Relaxed crystal structures

Fe6Sn2B (P-62m), relaxed in r2SCAN:
{"group": "P-62m", "cell": {"a": 6.729, "c": 3.041}, "sites": [["Fe", "3f", 0.2237, 0, 0], ["Fe", "3g", 0.664, 0, 0.5], ["Sn", "2c", "1/3", "2/3", 0], ["B", "1b", 0, 0, 0.5]]}
